Relaxed point defects in Sr3Mg2As2Te2 (R-3m)

Each is one defect in a periodic cell, named by the atoms that it adds and removes. Nearby atoms may have rearranged, and its site needn't be the most stable one. Unless it was free, the lattice is the bulk crystal's, which may come from another functional.

One Te vacancy (As14Mg14Sr21Te13), relaxed in r2SCAN+rVV10:
62
Lattice="11.3007 -3.9147 0 -20.3413 -3.9147 0 11.3007 -9.1343 -15.2587" pbc="T T T"
Sr 2.252 -16.954 -15.257
Sr -4.526 -13.062 -15.257
Sr 4.535 -13.047 -15.257
Te 6.812 -11.754 -13.288
Te 15.796 -11.765 -13.288
Te -6.781 -11.744 -13.267
Te -2.264 -11.749 -13.265
Te 2.267 -11.746 -13.265
Te 11.298 -11.74 -13.264
Te 20.335 -11.713 -13.287
Sr -9.044 -10.44 -11.269
Sr -4.519 -10.435 -11.27
Sr 0.001 -10.441 -11.267
Sr 4.532 -10.446 -11.277
Sr 9.041 -10.427 -11.276
Sr 13.563 -10.443 -11.269
Sr 18.068 -10.447 -11.278
As -11.302 -9.135 -9.371
As -6.778 -9.133 -9.368
As -2.26 -9.131 -9.371
As 2.263 -9.138 -9.369
As 6.778 -9.135 -9.37
As 11.301 -9.133 -9.364
As 15.821 -9.136 -9.37
Mg -2.261 -11.745 -8.575
Mg 2.262 -11.748 -8.57
Mg -4.517 -7.827 -8.569
Mg 0.002 -7.831 -8.576
Mg 4.517 -7.831 -8.568
Mg 9.037 -7.828 -8.574
Mg 13.562 -7.827 -8.574
Mg -11.298 -9.136 -6.68
Mg -6.774 -9.132 -6.676
Mg -2.258 -9.131 -6.68
Mg 2.26 -9.142 -6.677
Mg 6.775 -9.132 -6.676
Mg 0 -5.219 -6.665
Mg 4.517 -5.221 -6.679
As -13.561 -7.83 -5.885
As -9.037 -7.846 -5.875
As -4.508 -7.819 -5.875
As 0.003 -7.84 -5.888
As 4.505 -7.826 -5.875
As 9.03 -7.825 -5.888
As 13.57 -7.823 -5.887
Sr 11.3 -6.598 -3.969
Sr -15.813 -6.512 -3.992
Sr -11.292 -6.536 -3.992
Sr -6.78 -6.525 -3.986
Sr -2.195 -6.488 -3.969
Sr 2.197 -6.488 -3.969
Sr 6.767 -6.525 -3.992
Te -18.1 -5.241 -1.994
Te -13.541 -5.198 -1.997
Te -9.047 -5.195 -1.994
Te -4.494 -5.227 -1.994
Te 4.492 -5.213 -1.997
Te 9.048 -5.247 -1.996
Sr -2.203 -3.95 -0.026
Sr 2.201 -3.948 -0.026
Sr 6.78 -3.914 -0.005
Sr -11.298 -3.848 -0.026
